Relaxed structures from a DFT study of these cases:
- the reaction [C2H3O2]* + Ru(PhEt)(Et-chd) → [C2H3O2]Ru(PhEt)* + Et-chd (Ru(PhEt)(Et-chd) = (1-ethyl-1,4-cyclohexadiene)(ethylbenzene)ruthenium) at a full inhibitor layer of acetic acid (bound by AcOH + OH* → C2H3O2* + H2O; 0.7 per nm²) on methylated amorphous SiO2 (a model of SiOCH), with 2.8 Si-CH3 and 1.4 OH per nm²
- the reaction O-H* + Ru(PhEt)(Et-chd) → O-Ru(PhEt)(Et-chd·H)* (Ru(PhEt)(Et-chd) = (1-ethyl-1,4-cyclohexadiene)(ethylbenzene)ruthenium) at a full inhibitor layer of acetic acid (bound by AcOH + OH* → C2H3O2* + H2O; 0.7 per nm²) on methylated amorphous SiO2 (a model of SiOCH), with 2.8 Si-CH3 and 1.4 OH per nm²
- (1-ethyl-1,4-cyclohexadiene)(ethylbenzene)ruthenium adsorbed on a full inhibitor layer of acetic acid (bound by AcOH + OH* → C2H3O2* + H2O; 0.7 per nm²) on methylated amorphous SiO2 (a model of SiOCH), with 2.8 Si-CH3 and 1.4 OH per nm²

They can include metastable forms and reference structures, such as a clean host or a free molecule. Learned potentials proposed many of the starting structures, and made any amorphous part.

A slab (C14H32O57RuSi29), relaxed in r2SCAN+rVV10 with the first 34 atoms held:
133
Lattice="12.0481 0 0 -0.1842 12.0409 0 0 0 30" pbc="T T F"
H 6.495 8.504 6
H 1.397 2.37 6.221
H 5.891 4.253 6.189
H 11.44 11.547 6.235
O 0.269 11.591 6.618
O 0.771 2.226 6.933
O 8.161 3.645 7.092
H 10.633 4.226 7.212
Si 6.606 3.958 7.436
Si 6.571 8.685 7.449
Si 0.771 0.764 7.654
O 7.192 10.182 7.744
H 2.94 4.14 7.884
Si 9.444 3.98 8.027
O 5.941 2.668 8.148
O 7.549 7.546 8.092
O 5.076 8.57 8.086
O 2.237 0.405 8.21
O 6.488 5.182 8.481
O 9.145 0.083 8.704
O 11.695 0.874 8.784
O 9.067 5.368 8.81
O 3.884 10.753 8.875
O 9.703 2.679 8.951
Si 7.654 6.183 8.968
Si 7.948 10.878 9.001
Si 3.326 0.06 9.346
Si 10.2 1.178 9.301
Si 4.285 9.267 9.312
O 8.806 9.659 9.647
O 2.968 8.441 9.835
O 6.863 11.426 10.101
O 5.329 9.28 10.562
O 2.308 11.819 10.685
Si 2.991 4.305 9.326
O 2.97 5.893 9.517
O 4.476 1.163 9.664
Si 5.358 2.523 9.671
O 4.352 3.739 9.99
O 1.745 3.594 10.082
O 7.272 6.477 10.505
Si 2.809 7.043 10.61
O 6.522 2.663 10.82
O 10.311 1.08 10.905
Si 9.209 9.468 11.21
O 1.361 6.848 11.326
O 11.685 3.267 11.525
O 10.709 9.952 11.464
Si 1.253 3.324 11.601
O 4.092 7.059 11.62
O 8.981 7.962 11.723
Si 7.106 11.467 11.711
O 9.039 3.141 11.928
Si 7.625 7.103 11.945
Si 4.937 8.429 11.92
O 7.917 0.861 12.03
Si 10.463 2.306 11.952
Si 7.559 2.42 12.049
Si 1.981 0.314 12.117
O 1.944 1.944 12.123
O 8.21 10.372 12.091
O 0.303 11.818 12.256
O 6.373 7.989 12.525
O 1.655 4.591 12.557
Si 11.477 10.567 12.747
Si 1.126 6.124 12.774
O 3.937 9.338 12.808
O 5.893 11.26 12.759
O 7.913 5.951 13.014
O 0.387 9.354 13.216
O 2.696 11.696 13.341
O 10.833 1.772 13.424
O 11.697 6.065 13.455
O 7.036 2.734 13.557
H 9.25 3.957 13.696
O 1.924 7.133 13.779
O 10.413 11.177 13.822
H 3.149 3.676 13.96
Si 3.351 10.3 13.973
Si 1.166 8.484 14.34
Si 6.006 11.206 14.421
Si 10.337 0.623 14.462
Si 8.468 5.806 14.54
O 9.202 4.344 14.582
O 8.789 0.974 14.696
H 7.069 9.046 14.708
H 8.297 10.304 14.717
O 9.63 6.923 14.844
Si 7.428 1.829 14.901
C 2.949 3.188 14.9
H 0.828 3.658 14.95
O 2.338 9.435 14.891
O 4.552 10.71 14.942
O 6.302 0.667 14.989
H 4.924 2.41 15.016
Si 11.215 6.574 14.97
C 7.291 10.058 15.049
Ru 2.251 1.072 15.272
O 0.02 7.937 15.341
C 3.982 2.468 15.53
C 1.655 3.175 15.453
H 6.256 5.358 15.485
O 0.753 11.613 15.513
C 7.094 6.009 15.741
H 6.736 7.04 15.719
O 11.023 0.687 15.93
H 7.267 10.065 16.142
H 11.101 4.432 16.221
C 11.784 11.761 16.316
C 11.519 5.425 16.375
H 10.594 9.971 16.393
C 7.422 2.717 16.506
H 8.303 3.342 16.63
H 0.533 5.34 16.604
C 3.794 1.772 16.748
C 1.442 2.442 16.654
H 6.528 3.321 16.652
H 7.406 5.788 16.763
H 0.437 2.353 17.049
C 11.212 10.602 17.05
H 4.61 1.202 17.171
H 11.033 5.871 17.248
C 2.501 1.737 17.322
H 7.432 1.947 17.281
H -0.034 9.979 17.446
H 2.545 11.046 17.724
H 10.582 10.947 17.871
H 1.097 0.749 18.549
C 2.177 0.927 18.547
C 2.719 11.63 18.631
H 3.797 11.755 18.748
H 2.392 1.532 19.436
H 2.362 11.057 19.487
